Relaxed structures from a DFT study of the coincidence interface of Si-terminated CoSi2(111) with N-terminated WC-type TaN(0001)

They can include metastable forms and reference structures, such as a clean host or a free molecule. Learned potentials proposed many of the starting structures, and made any amorphous part.

A slab (Co21N48Si42Ta36), relaxed in r2SCAN with the first 24 atoms held:
147
Lattice="9.3964 3.255 0 -7.5171 6.51 0 0 0 30.4637" pbc="T T F"
Ta 0.312 1.625 23.021
Ta 5.01 3.252 23.021
Ta 2.191 3.795 23.021
Ta -0.628 4.337 23.021
Ta -3.447 4.88 23.021
Ta 6.889 5.422 23.021
Ta 4.07 5.965 23.021
Ta 1.251 6.507 23.021
Ta -1.567 7.05 23.021
Ta -4.386 7.592 23.021
Ta 3.131 8.677 23.021
Ta 0.312 9.22 23.021
N 3.444 2.71 24.464
N 0.625 3.252 24.464
N -2.194 3.795 24.464
N 8.142 4.337 24.464
N 5.323 4.88 24.464
N 2.504 5.422 24.464
N -0.315 5.965 24.464
N -3.134 6.507 24.464
N -5.952 7.05 24.464
N 4.384 7.592 24.464
N 1.565 8.135 24.464
N -1.254 8.677 24.464
Si 0.934 0.544 6.908
Si -0.94 3.799 6.92
Si 2.813 3.794 6.92
Si 6.576 3.795 6.912
Si 0.941 7.047 6.92
Si 4.695 7.045 6.908
Si -2.815 7.051 6.908
Co -4.7 5.965 7.546
Co -2.821 2.706 7.567
Co 0.935 2.713 7.582
Co 4.7 2.711 7.567
Co -0.937 5.966 7.582
Co 2.817 5.961 7.582
Co 0.935 9.222 7.567
Si 2.819 1.621 8.334
Si -2.824 4.88 8.334
Si 2.82 8.138 8.334
Si -0.941 1.626 8.352
Si 0.938 4.88 8.37
Si 4.696 4.879 8.352
Si -0.94 8.135 8.352
Si -2.822 2.708 9.846
Si 4.699 2.709 9.846
Si -4.7 5.965 9.825
Si 0.937 9.222 9.846
Si 0.956 2.716 9.865
Si -0.945 5.946 9.865
Si 2.803 5.977 9.865
Co 2.838 1.612 10.643
Co -2.842 4.869 10.643
Co 2.819 8.159 10.643
Co -0.928 1.634 10.671
Co 0.938 4.88 10.702
Co 4.683 4.887 10.671
Co -0.94 8.119 10.671
Si 6.576 3.795 11.33
Si 0.95 0.567 11.45
Si -0.964 3.796 11.438
Si 2.828 3.774 11.438
Si -2.802 7.026 11.45
Si 4.667 7.046 11.45
Si 0.951 7.069 11.438
Si -0.91 1.631 12.948
Si 2.919 1.563 12.885
Si -2.925 4.823 12.885
Si 0.938 4.88 12.946
Si 4.676 4.903 12.948
Si -0.951 8.105 12.948
Si 2.82 8.254 12.885
Co 6.576 3.795 13.54
Co 2.867 3.657 13.737
Co -1.085 3.821 13.737
Co 1.032 7.162 13.737
Co 1.052 0.587 13.801
Co -2.837 6.928 13.801
Co 4.599 7.125 13.801
Si 0.875 2.783 14.267
Si 2.786 5.873 14.267
Si -0.846 5.983 14.267
Si 4.916 2.531 14.643
Si 8.501 2.989 14.643
Si 6.312 5.864 14.643
Si -4.7 5.965 14.826
N 3.535 2.769 15.787
N -2.189 3.686 15.787
N -4.975 4.424 15.761
N -3.227 6.497 15.761
N -5.897 6.974 15.761
N 1.468 8.185 15.787
N 6.152 2.212 15.923
N 0.656 3.188 15.909
N 8.158 4.219 15.923
N 5.418 4.953 15.923
N 2.545 5.482 15.909
N -0.386 5.97 15.909
Ta 3.124 1.12 17.142
Ta 2.219 3.815 17.135
Ta -0.624 4.303 17.135
Ta -3.41 4.867 17.142
Ta 1.22 6.522 17.135
Ta 3.101 8.652 17.142
Ta 0.331 1.579 17.161
Ta -2.445 2.134 17.235
Ta 5.008 3.323 17.235
Ta 4.101 6.004 17.161
Ta -1.617 7.057 17.161
Ta 0.252 9.183 17.235
N 3.438 2.724 18.642
N 0.632 3.245 18.621
N -2.179 3.793 18.642
N -5.004 4.347 18.63
N 2.507 5.432 18.621
N -0.325 5.963 18.621
N -3.146 6.51 18.63
N -5.949 7.038 18.63
N 1.555 8.123 18.642
N 6.234 2.164 18.682
N 8.16 4.314 18.682
N 5.335 4.907 18.682
Ta 0.32 1.623 20.078
Ta -2.499 2.17 20.1
Ta 5.004 3.258 20.1
Ta 2.189 3.8 20.067
Ta -0.622 4.337 20.067
Ta -3.445 4.882 20.07
Ta 4.068 5.973 20.078
Ta 1.248 6.503 20.067
Ta -1.573 7.044 20.078
Ta -4.389 7.593 20.07
Ta 3.132 8.675 20.07
Ta 0.31 9.212 20.1
N -1.248 1.08 21.506
N 3.437 2.711 21.499
N 0.627 3.253 21.494
N -2.19 3.8 21.499
N -5.011 4.341 21.496
N 5.322 4.887 21.506
N 2.503 5.424 21.494
N -0.316 5.963 21.494
N -3.138 6.507 21.496
N -5.95 7.047 21.496
N 1.567 8.129 21.499
N -1.26 8.673 21.506

A slab (Co21N48Si42Ta36), relaxed in r2SCAN with the first 24 atoms held:
147
Lattice="9.3964 3.255 0 -7.5171 6.51 0 0 0 30.4637" pbc="T T F"
Ta 3.132 1.085 23.021
Ta 0.313 1.628 23.021
Ta -2.506 2.17 23.021
Ta 7.83 2.713 23.021
Ta 5.011 3.255 23.021
Ta 2.192 3.798 23.021
Ta -0.626 4.34 23.021
Ta -3.445 4.883 23.021
Ta -6.264 5.425 23.021
Ta 4.072 5.968 23.021
Ta 1.253 6.51 23.021
Ta -1.566 7.053 23.021
N 1.566 0.543 24.464
N -1.253 1.085 24.464
N 6.264 2.17 24.464
N 3.445 2.713 24.464
N 0.626 3.255 24.464
N -2.192 3.798 24.464
N -5.011 4.34 24.464
N 5.325 4.883 24.464
N 2.506 5.425 24.464
N -0.313 5.968 24.464
N -3.132 6.51 24.464
N 1.566 8.138 24.464
Si 0.967 0.889 6.92
Si -4.682 4.118 6.921
Si -0.891 4.135 6.929
Si 2.868 4.12 6.926
Si 6.619 4.119 6.913
Si -2.755 7.408 6.911
Si 0.999 7.412 6.946
Co -4.669 6.32 7.547
Co -2.79 3.028 7.573
Co 0.98 3.047 7.591
Co 4.75 3.041 7.59
Co 8.5 3.069 7.625
Co -0.866 6.328 7.6
Co 2.857 6.283 7.627
Si -2.787 5.226 8.224
Si 2.864 8.473 8.345
Si -0.902 1.97 8.39
Si 2.872 1.965 8.372
Si 0.989 5.209 8.399
Si 4.729 5.195 8.394
Si -0.886 8.504 8.406
Si -2.842 3.001 9.828
Si -4.713 6.35 9.823
Si 1.026 3.009 9.853
Si 4.759 3.038 9.872
Si 8.508 3.074 9.902
Si 2.867 6.272 9.903
Si -0.872 6.399 9.857
Co -2.846 5.275 10.491
Co 2.857 8.464 10.648
Co 2.885 1.977 10.722
Co -0.885 1.991 10.777
Co 0.995 5.152 10.779
Co 4.754 5.174 10.757
Co -0.875 8.52 10.781
Si -1.021 4.203 10.933
Si -4.638 4.131 11.391
Si 1.029 0.857 11.472
Si 2.933 4.081 11.55
Si -2.752 7.378 11.458
Si 1.009 7.386 11.456
Si 6.636 4.142 11.586
Si -2.715 5.166 12.754
Si 2.957 8.487 12.883
Si -0.851 1.778 13.021
Si 2.986 1.944 13.003
Co -0.659 4.064 13.021
Si 1.237 5.248 13.001
Si 4.787 5.178 13.016
Si -0.844 8.458 13.064
Co -4.568 4.119 13.707
Co 1.111 7.428 13.738
Co 1.124 0.789 13.805
Co -2.73 7.179 13.771
Co 2.964 4.011 14.128
Si 0.92 3.038 14.235
Co 6.554 4.377 14.154
Si -0.747 6.074 14.197
Si -2.419 3.341 14.268
Si 2.964 6.332 14.353
Si 8.66 3.04 14.624
Si 5.008 2.707 14.75
Si -4.652 6.076 14.847
N -4.977 4.441 15.722
N 3.551 2.799 15.821
N 8.127 4.19 15.846
N 2.606 5.461 15.794
N -3.22 6.544 15.776
N -5.893 7.016 15.773
N 1.511 8.194 15.782
N 0.627 3.238 15.903
N -2.177 3.78 15.904
N 5.412 4.807 15.915
N -0.395 5.958 15.879
N 6.173 2.188 15.993
Ta 0.33 1.599 17.139
Ta 2.223 3.825 17.139
Ta 4.129 5.981 17.135
Ta 1.238 6.515 17.111
Ta 3.115 8.661 17.137
Ta 3.118 1.133 17.168
Ta -0.61 4.331 17.157
Ta -3.428 4.877 17.164
Ta 6.91 5.396 17.164
Ta -1.609 7.046 17.173
Ta 0.265 9.178 17.233
Ta 5.009 3.292 17.298
N 0.637 3.246 18.617
N -2.188 3.794 18.635
N -5.006 4.346 18.628
N 8.15 4.322 18.65
N 2.516 5.434 18.608
N -0.312 5.969 18.623
N -3.146 6.517 18.644
N -5.955 7.049 18.627
N 1.567 8.12 18.633
N 3.427 2.728 18.67
N 5.341 4.908 18.674
N -1.267 8.669 18.701
Ta 3.126 1.086 20.08
Ta 0.315 1.626 20.068
Ta -2.497 2.174 20.084
Ta 5.007 3.259 20.117
Ta 2.188 3.804 20.071
Ta -0.622 4.339 20.069
Ta -3.445 4.883 20.072
Ta 4.072 5.976 20.072
Ta 1.255 6.506 20.061
Ta -1.569 7.045 20.086
Ta 3.133 8.677 20.067
Ta 0.316 9.215 20.096
N -1.247 1.084 21.501
N 3.436 2.714 21.505
N 0.627 3.255 21.494
N -2.188 3.8 21.497
N -5.011 4.343 21.495
N 5.326 4.892 21.506
N 2.506 5.429 21.493
N -0.31 5.964 21.495
N -3.136 6.508 21.5
N -5.953 7.05 21.495
N 1.571 8.131 21.497
N -1.253 8.675 21.511

A slab (Co22N48Si44Ta36), relaxed in r2SCAN with the first 24 atoms held:
150
Lattice="9.3964 3.255 0 -7.5171 6.51 0 0 0 30.4637" pbc="T T F"
Ta 0.31 1.621 23.021
Ta 5.008 3.249 23.021
Ta 2.189 3.791 23.021
Ta -0.629 4.334 23.021
Ta -3.448 4.876 23.021
Ta 6.888 5.419 23.021
Ta 4.069 5.961 23.021
Ta 1.25 6.504 23.021
Ta -1.569 7.046 23.021
Ta -4.388 7.589 23.021
Ta 3.129 8.674 23.021
Ta 0.31 9.216 23.021
N 3.442 2.706 24.464
N 0.623 3.249 24.464
N -2.196 3.791 24.464
N 8.141 4.334 24.464
N 5.322 4.876 24.464
N 2.503 5.419 24.464
N -0.316 5.961 24.464
N -3.135 6.504 24.464
N -5.954 7.046 24.464
N 4.382 7.589 24.464
N 1.563 8.131 24.464
N -1.256 8.674 24.464
Si 2.182 1.583 6.205
Si -3.448 4.876 6.249
Si 0.281 4.902 6.205
Si 4.106 4.889 6.205
Si -1.564 1.63 6.273
Si -1.58 8.131 6.273
Si 2.195 8.122 6.273
Co 2.189 3.791 6.732
Co -1.586 3.816 6.92
Co -3.462 7.019 6.92
Co 4.099 7.048 6.92
Co 0.304 0.512 6.954
Co 5.972 3.798 6.954
Co 0.292 7.064 6.954
Si 0.326 2.722 7.582
Si 4.047 2.712 7.582
Si 2.195 5.939 7.582
Si -5.341 5.953 7.721
Si -1.57 5.976 7.721
Si 5.961 5.954 7.721
Si 0.31 9.216 7.741
Si 2.189 3.791 9.026
Si 0.277 0.534 9.225
Si -1.57 3.842 9.191
Si 5.966 3.763 9.225
Si -3.492 7.02 9.191
Si 4.113 7.021 9.191
Si 0.325 7.076 9.225
Co 4.03 2.678 9.848
Co 0.305 2.754 9.848
Co 2.233 5.942 9.848
Co -5.376 5.916 10.099
Co 6.011 5.941 10.099
Co -1.584 6.026 10.099
Co 0.31 9.216 10.135
Si -3.448 4.876 10.635
Si 2.11 1.6 10.687
Si 4.127 4.818 10.687
Si 0.332 4.955 10.687
Si -1.504 1.638 10.878
Si 2.172 8.066 10.878
Si -1.617 8.179 10.878
Si 3.875 2.627 11.993
Si 0.339 2.913 11.993
Si 2.354 5.833 11.993
Si 0.31 9.216 12.386
Si -5.477 5.874 12.46
Si 6.098 5.875 12.46
Si -1.57 6.134 12.46
Co -3.448 4.876 12.873
Co 1.876 1.629 13.05
Co 4.219 4.601 13.05
Co 0.474 5.143 13.05
Co -1.133 1.713 13.264
Co 2.051 7.707 13.264
Co -1.867 8.463 13.264
Si -1.771 3.86 14.075
Si -3.407 6.836 14.075
Si 4.229 7.187 14.075
Si 0.601 0.274 14.346
Si 3.419 2.791 14.256
Si 0.708 3.226 14.256
Si 6.029 4.173 14.346
Si 2.441 5.356 14.256
Si -0.062 6.925 14.346
Co 0.31 9.216 14.647
N -2.135 3.819 15.792
N -3.19 6.542 15.792
N 4.376 7.522 15.792
N 6.316 2.206 15.935
N 8.15 4.264 15.935
N 5.431 4.81 15.863
N -0.314 6.088 15.863
N -6.065 6.985 15.863
N 1.498 8.157 15.935
N 3.445 2.713 15.953
N 0.628 3.243 15.953
N 2.495 5.417 15.953
Ta -2.463 2.195 17.141
Ta -0.626 4.391 17.143
Ta -3.448 4.876 17.08
Ta 4.117 5.93 17.143
Ta -1.619 7.069 17.141
Ta -4.439 7.563 17.143
Ta 3.134 8.618 17.141
Ta 0.308 1.619 17.187
Ta 5.011 3.248 17.187
Ta 2.189 3.791 17.22
Ta 1.249 6.506 17.187
Ta 0.31 9.216 17.249
N -2.186 3.811 18.614
N 5.349 4.871 18.642
N -0.326 5.987 18.642
N -3.157 6.502 18.614
N -5.972 7.025 18.642
N 4.394 7.57 18.614
N -1.253 1.086 18.677
N 3.436 2.695 18.654
N 0.617 3.26 18.654
N 2.516 5.418 18.654
N 1.568 8.125 18.677
N -1.264 8.673 18.677
Ta 0.311 1.623 20.088
Ta -2.505 2.172 20.076
Ta 5.006 3.248 20.088
Ta 2.189 3.791 20.09
Ta -0.632 4.341 20.07
Ta -3.448 4.876 20.053
Ta 4.076 5.959 20.07
Ta 1.251 6.502 20.088
Ta -1.578 7.045 20.076
Ta -4.393 7.583 20.07
Ta 3.134 8.666 20.076
Ta 0.31 9.216 20.111
N 3.44 2.701 21.503
N 0.621 3.253 21.503
N -2.197 3.798 21.494
N 8.141 4.34 21.509
N 5.326 4.879 21.499
N 2.508 5.419 21.503
N -0.32 5.963 21.499
N -3.141 6.499 21.494
N -5.954 7.041 21.499
N 4.388 7.586 21.494
N 1.568 8.128 21.509
N -1.262 8.671 21.509

A slab (Co23N48Si46Ta36), relaxed in r2SCAN with the first 24 atoms held:
153
Lattice="9.3964 3.255 0 -7.5171 6.51 0 0 0 30.4637" pbc="T T F"
Ta 3.132 1.085 23.021
Ta 0.313 1.628 23.021
Ta -2.506 2.17 23.021
Ta 7.83 2.713 23.021
Ta 5.011 3.255 23.021
Ta 2.192 3.798 23.021
Ta -0.626 4.34 23.021
Ta -3.445 4.883 23.021
Ta -6.264 5.425 23.021
Ta 4.072 5.968 23.021
Ta 1.253 6.51 23.021
Ta -1.566 7.053 23.021
N 1.566 0.543 24.464
N -1.253 1.085 24.464
N 6.264 2.17 24.464
N 3.445 2.713 24.464
N 0.626 3.255 24.464
N -2.192 3.798 24.464
N -5.011 4.34 24.464
N 5.325 4.883 24.464
N 2.506 5.425 24.464
N -0.313 5.968 24.464
N -3.132 6.51 24.464
N 1.566 8.138 24.464
Si 0.324 0.493 5.662
Si -1.553 3.73 5.673
Si 2.209 3.739 5.678
Si 5.966 3.729 5.667
Si -3.423 6.992 5.67
Si 0.343 6.992 5.668
Si 4.084 6.994 5.676
Co 4.087 2.647 6.341
Co 0.328 2.66 6.34
Co -5.315 5.917 6.329
Co -1.534 5.905 6.335
Co 5.959 5.894 6.34
Co 0.333 9.163 6.32
Co 2.217 5.907 6.353
Si -1.549 1.566 7.14
Si 2.206 1.571 7.148
Si -3.428 4.824 7.09
Si -1.545 8.075 7.134
Si 2.21 8.081 7.141
Si 0.337 4.824 7.157
Si 4.087 4.812 7.158
Si 4.087 2.645 8.627
Si 0.329 2.66 8.627
Si -5.313 5.912 8.613
Si -1.542 5.911 8.618
Si 2.216 5.906 8.639
Si 5.967 5.892 8.624
Si 0.335 9.165 8.605
Co -1.548 1.563 9.449
Co -3.431 4.814 9.372
Co -1.535 8.083 9.44
Co 2.201 1.573 9.463
Co 0.337 4.826 9.478
Co 4.087 4.805 9.481
Co 2.21 8.087 9.453
Si 0.329 0.491 10.224
Si -1.55 3.75 10.21
Si 5.967 3.738 10.227
Si -3.429 6.979 10.192
Si 0.338 6.99 10.227
Si 4.098 6.983 10.209
Si 2.207 3.738 10.259
Si -3.423 4.816 11.615
Si -1.56 1.61 11.701
Si 2.197 1.558 11.733
Si -1.573 8.052 11.686
Si 2.239 8.07 11.705
Si 0.329 4.841 11.764
Si 4.102 4.831 11.766
Co -1.577 3.74 12.54
Co -3.383 6.938 12.512
Co 4.103 7.031 12.535
Co 0.326 0.475 12.683
Co 2.222 3.732 12.669
Co 5.979 3.749 12.686
Co 0.315 7.009 12.684
Si 0.327 9.171 12.904
Si 4.123 2.591 13.192
Si 0.283 2.677 13.186
Si -1.565 5.843 13.199
Si -5.263 5.9 13.195
Si 2.245 5.946 13.189
Si 5.947 5.951 13.199
Co -3.45 4.607 14.506
Co -4.307 7.484 14.668
Si 0.072 0.102 14.874
Si 2.164 3.816 14.855
Si 6.437 3.791 14.867
Si 0.069 7.458 14.864
N 8.093 4.229 15.695
N 1.51 8.236 15.7
N -1.126 8.679 15.704
N 3.357 2.712 15.831
N 0.703 3.301 15.831
N 5.419 4.791 15.845
N 2.505 5.315 15.828
N -0.296 6.089 15.846
N -6.013 7.026 15.821
N -2.259 3.857 15.883
N -4.921 4.326 15.874
N -3.194 6.581 15.91
Ta -0.617 4.374 17.053
Ta -3.447 4.904 17.143
Ta 4.095 5.934 17.054
Ta 3.147 8.625 17.144
Ta 3.07 1.088 17.211
Ta 0.3 1.674 17.162
Ta -2.474 2.19 17.152
Ta 4.992 3.226 17.17
Ta 1.293 6.49 17.164
Ta -1.601 7.077 17.156
Ta 0.321 9.221 17.231
Ta 2.186 3.788 17.302
N -1.25 1.092 18.643
N 6.258 2.17 18.649
N -2.188 3.803 18.625
N 5.331 4.877 18.615
N -0.314 5.971 18.619
N -5.971 7.044 18.647
N 4.385 7.583 18.624
N 1.574 8.128 18.641
N 3.446 2.699 18.674
N 0.606 3.258 18.652
N 2.514 5.431 18.651
N -3.141 6.523 18.652
Ta 0.306 1.628 20.083
Ta -2.506 2.174 20.07
Ta 5.013 3.255 20.083
Ta 2.189 3.8 20.108
Ta -0.634 4.345 20.063
Ta -3.446 4.88 20.076
Ta 4.077 5.967 20.062
Ta 1.252 6.51 20.076
Ta -1.568 7.051 20.077
Ta -4.39 7.589 20.099
Ta 3.132 8.674 20.075
Ta 0.314 9.222 20.087
N 3.446 2.711 21.51
N 0.617 3.258 21.501
N -2.191 3.799 21.495
N 8.14 4.341 21.501
N 5.326 4.884 21.495
N 2.51 5.43 21.502
N -0.314 5.967 21.494
N -3.132 6.507 21.502
N -5.958 7.049 21.502
N 4.386 7.591 21.495
N 1.567 8.135 21.501
N -1.254 8.679 21.501

A slab (Co20N48Si40Ta36), relaxed in r2SCAN with the first 24 atoms held:
144
Lattice="9.3964 3.255 0 -7.5171 6.51 0 0 0 30.4637" pbc="T T F"
Ta 0.312 1.625 23.021
Ta 5.01 3.252 23.021
Ta 2.191 3.795 23.021
Ta -0.628 4.337 23.021
Ta -3.447 4.88 23.021
Ta 6.889 5.422 23.021
Ta 4.07 5.965 23.021
Ta 1.251 6.507 23.021
Ta -1.567 7.05 23.021
Ta -4.386 7.592 23.021
Ta 3.131 8.677 23.021
Ta 0.312 9.22 23.021
N 3.444 2.71 24.464
N 0.625 3.252 24.464
N -2.194 3.795 24.464
N 8.142 4.337 24.464
N 5.323 4.88 24.464
N 2.504 5.422 24.464
N -0.315 5.965 24.464
N -3.134 6.507 24.464
N -5.952 7.05 24.464
N 4.384 7.592 24.464
N 1.565 8.135 24.464
N -1.254 8.677 24.464
Si 6.562 3.994 7.029
Si 0.922 0.745 7.064
Si -0.941 4.005 7.091
Si 2.797 3.996 7.063
Si -2.812 7.238 7.072
Si 0.914 7.242 7.084
Si 4.674 7.245 7.051
Co -2.834 2.909 7.691
Co 4.687 2.905 7.678
Co -4.705 6.165 7.711
Co 2.792 6.157 7.724
Co 0.915 9.421 7.694
Co 0.93 2.906 7.757
Co -0.95 6.167 7.798
Si -0.965 1.821 8.493
Si 2.816 1.818 8.487
Si -2.837 5.066 8.497
Si 0.924 5.075 8.543
Si 4.686 5.081 8.473
Si -0.954 8.344 8.52
Si 2.803 8.339 8.457
Si -2.834 2.891 9.977
Si 0.915 2.895 10.028
Si 4.7 2.918 9.95
Si 8.435 2.921 9.982
Si -4.688 6.173 9.985
Si 2.796 6.176 9.997
Si -0.947 6.18 10.076
Co -0.977 1.813 10.81
Co 2.86 1.831 10.818
Co -2.846 5.036 10.816
Co 4.695 5.053 10.789
Co 2.808 8.375 10.754
Co 0.924 5.062 10.856
Co -0.959 8.405 10.861
Si 0.937 0.771 11.531
Si 2.805 3.997 11.496
Si 4.639 7.232 11.538
Si 0.943 7.261 11.548
Si -2.782 7.195 11.56
Si -0.97 3.981 11.651
Si 6.542 4.042 11.7
Si 2.94 1.686 13.028
Si -0.992 1.847 13.048
Si 4.535 5.145 13.017
Si 2.868 8.475 12.986
Si -2.988 4.928 13.062
Si -0.868 8.333 13.107
Co 1.007 0.913 13.849
Co -2.734 7.109 13.839
Co 1.066 7.38 13.801
Co 4.473 7.248 13.904
Si 2.268 5.414 14.131
Si 0.905 3.316 14.187
Co -1.45 3.763 14.176
Co 6.307 4.494 14.202
Si -0.639 5.894 14.233
Si 8.598 2.989 14.65
Si 4.961 2.701 14.8
Si -4.674 6.067 14.856
N -4.983 4.452 15.774
N -3.218 6.535 15.802
N -5.893 7.007 15.789
N 1.513 8.187 15.816
N 3.555 2.74 15.9
N 0.687 3.223 15.893
N -2.168 3.824 15.869
N 8.117 4.184 15.853
N 5.38 4.816 15.89
N 2.512 5.419 15.858
N -0.341 5.995 15.924
N 6.178 2.191 16.001
Ta 0.332 1.593 17.128
Ta -2.482 2.153 17.088
Ta -0.609 4.321 17.142
Ta -3.423 4.868 17.146
Ta 4.093 5.988 17.081
Ta 1.254 6.524 17.144
Ta 3.129 1.122 17.188
Ta 2.227 3.805 17.158
Ta -1.603 7.044 17.183
Ta 3.11 8.662 17.157
Ta 0.264 9.182 17.244
Ta 5.005 3.289 17.313
N 0.63 3.24 18.618
N -2.185 3.79 18.622
N 8.143 4.33 18.638
N 2.515 5.429 18.614
N -0.315 5.96 18.632
N -5.959 7.048 18.635
N 4.386 7.592 18.621
N 1.564 8.126 18.649
N 3.435 2.717 18.687
N 5.338 4.917 18.656
N -3.143 6.508 18.652
N -1.268 8.664 18.707
Ta 0.312 1.624 20.066
Ta -2.501 2.173 20.07
Ta 5.008 3.26 20.118
Ta 2.187 3.799 20.076
Ta -0.626 4.334 20.066
Ta -3.446 4.877 20.068
Ta 4.072 5.973 20.063
Ta 1.254 6.503 20.07
Ta -1.569 7.04 20.091
Ta -4.391 7.59 20.088
Ta 3.133 8.674 20.072
Ta 0.314 9.216 20.099
N -1.252 1.085 21.499
N 3.436 2.711 21.508
N 0.624 3.252 21.494
N -2.191 3.795 21.493
N 5.326 4.892 21.502
N 2.507 5.426 21.494
N -0.312 5.959 21.498
N -3.137 6.503 21.502
N -5.956 7.047 21.498
N 4.386 7.593 21.493
N 1.569 8.13 21.501
N -1.255 8.673 21.513

A slab (Co24N48Si48Ta36), relaxed in r2SCAN with the first 24 atoms held:
156
Lattice="9.3964 3.255 0 -7.5171 6.51 0 0 0 30.4637" pbc="T T F"
Ta 3.132 1.085 23.021
Ta 0.313 1.628 23.021
Ta -2.506 2.17 23.021
Ta 7.83 2.713 23.021
Ta 5.011 3.255 23.021
Ta 2.192 3.798 23.021
Ta -0.626 4.34 23.021
Ta -3.445 4.883 23.021
Ta -6.264 5.425 23.021
Ta 4.072 5.968 23.021
Ta 1.253 6.51 23.021
Ta -1.566 7.053 23.021
N 1.566 0.543 24.464
N -1.253 1.085 24.464
N 6.264 2.17 24.464
N 3.445 2.713 24.464
N 0.626 3.255 24.464
N -2.192 3.798 24.464
N -5.011 4.34 24.464
N 5.325 4.883 24.464
N 2.506 5.425 24.464
N -0.313 5.968 24.464
N -3.132 6.51 24.464
N 1.566 8.138 24.464
Si -5.921 6.186 5.44
Si -2.158 6.186 5.433
Si 1.617 6.179 5.435
Si 5.382 6.182 5.433
Si -0.266 2.929 5.466
Si 3.494 2.921 5.46
Si 7.241 2.919 5.459
Co 1.612 1.842 6.136
Co -4.046 5.1 6.077
Co -0.274 5.107 6.095
Co 3.51 5.1 6.103
Co 7.256 5.093 6.128
Co -2.153 8.344 6.136
Co 1.603 8.34 6.128
Si -0.267 0.745 6.892
Si -2.159 4.023 6.875
Si 1.618 4.027 6.871
Si 5.376 4.006 6.905
Si -4.031 7.258 6.919
Si -0.273 7.264 6.928
Si 3.486 7.263 6.91
Si 1.624 1.84 8.406
Si -4.05 5.092 8.352
Si -0.276 5.117 8.375
Si 3.525 5.105 8.38
Si 7.26 5.099 8.395
Si -2.15 8.339 8.41
Si 1.607 8.319 8.395
Co -0.257 0.725 9.224
Co -2.184 4.04 9.185
Co 5.402 4.016 9.24
Co 1.633 4.056 9.172
Co 3.496 7.258 9.247
Co -4.03 7.227 9.265
Co -0.279 7.26 9.269
Si -0.27 2.947 9.799
Si 3.5 2.917 9.889
Si 7.26 2.898 10.02
Si -5.903 6.156 10
Si -2.134 6.176 10.003
Si 1.599 6.212 10.026
Si 5.366 6.189 9.988
Si -2.141 3.997 11.426
Si 1.669 4.029 11.4
Si -0.275 0.599 11.465
Si 5.454 4.008 11.454
Si -4 7.223 11.514
Si -0.279 7.284 11.545
Si 3.475 7.269 11.5
Co -0.221 2.855 12.027
Co 3.547 2.9 12.218
Co 7.282 2.88 12.537
Co 5.401 6.212 12.484
Co -5.99 6.074 12.565
Co -2.105 6.113 12.554
Co 1.572 6.365 12.566
Si 1.624 1.817 12.818
Si -0.226 4.95 12.776
Si -2.091 1.914 12.851
Si -4.005 5.11 12.859
Si 3.42 5.179 12.862
Si -2.163 8.3 12.989
Co 5.178 4.033 13.75
Co -0.327 0.945 13.802
Si 1.519 8.249 13.95
Co 0.658 3.312 14.221
Si 2.948 3.228 14.369
Si 1.244 5.483 14.628
Si 7.035 3.23 14.74
Si -5.563 5.801 14.686
Si -1.938 5.637 14.81
Si 5.58 6.503 14.785
N -2.321 3.943 15.562
N 8.095 4.266 15.742
N -4.983 4.376 15.676
N 5.342 4.995 15.699
N -0.334 5.889 15.693
N 1.559 8.111 15.799
N 6.316 2.2 15.901
N 3.429 2.73 15.907
N 2.429 5.418 15.892
N -3.056 6.486 15.852
N -5.88 6.961 15.879
N 0.635 3.256 15.981
Ta 0.303 1.584 17.106
Ta -2.488 2.183 17.118
Ta 5.024 3.295 17.144
Ta 4.026 5.967 17.14
Ta -4.348 7.584 17.148
Ta 2.184 3.796 17.233
Ta -0.65 4.311 17.162
Ta -3.452 4.902 17.191
Ta 1.222 6.52 17.191
Ta -1.541 7.093 17.177
Ta 3.123 8.644 17.213
Ta 0.349 9.206 17.214
N -1.248 1.092 18.622
N 6.263 2.186 18.645
N 3.459 2.708 18.634
N 0.615 3.243 18.634
N -2.201 3.796 18.631
N 5.326 4.897 18.611
N 2.5 5.433 18.649
N -0.324 5.963 18.649
N -3.119 6.513 18.637
N -5.945 7.049 18.627
N 4.383 7.582 18.644
N 1.568 8.128 18.656
Ta 3.135 1.086 20.073
Ta 0.315 1.627 20.069
Ta -2.505 2.172 20.063
Ta 7.83 2.717 20.089
Ta 5.013 3.26 20.071
Ta 2.192 3.793 20.087
Ta -0.63 4.336 20.077
Ta -3.444 4.881 20.08
Ta -6.261 5.424 20.088
Ta 4.072 5.967 20.075
Ta 1.249 6.506 20.09
Ta -1.567 7.055 20.083
N 1.567 0.543 21.495
N -1.251 1.089 21.493
N 6.264 2.174 21.499
N 3.449 2.712 21.497
N 0.623 3.252 21.498
N -2.194 3.795 21.495
N 5.327 4.885 21.493
N 2.507 5.424 21.499
N -0.317 5.965 21.5
N -3.133 6.51 21.498
N 4.386 7.592 21.499
N 1.567 8.137 21.502
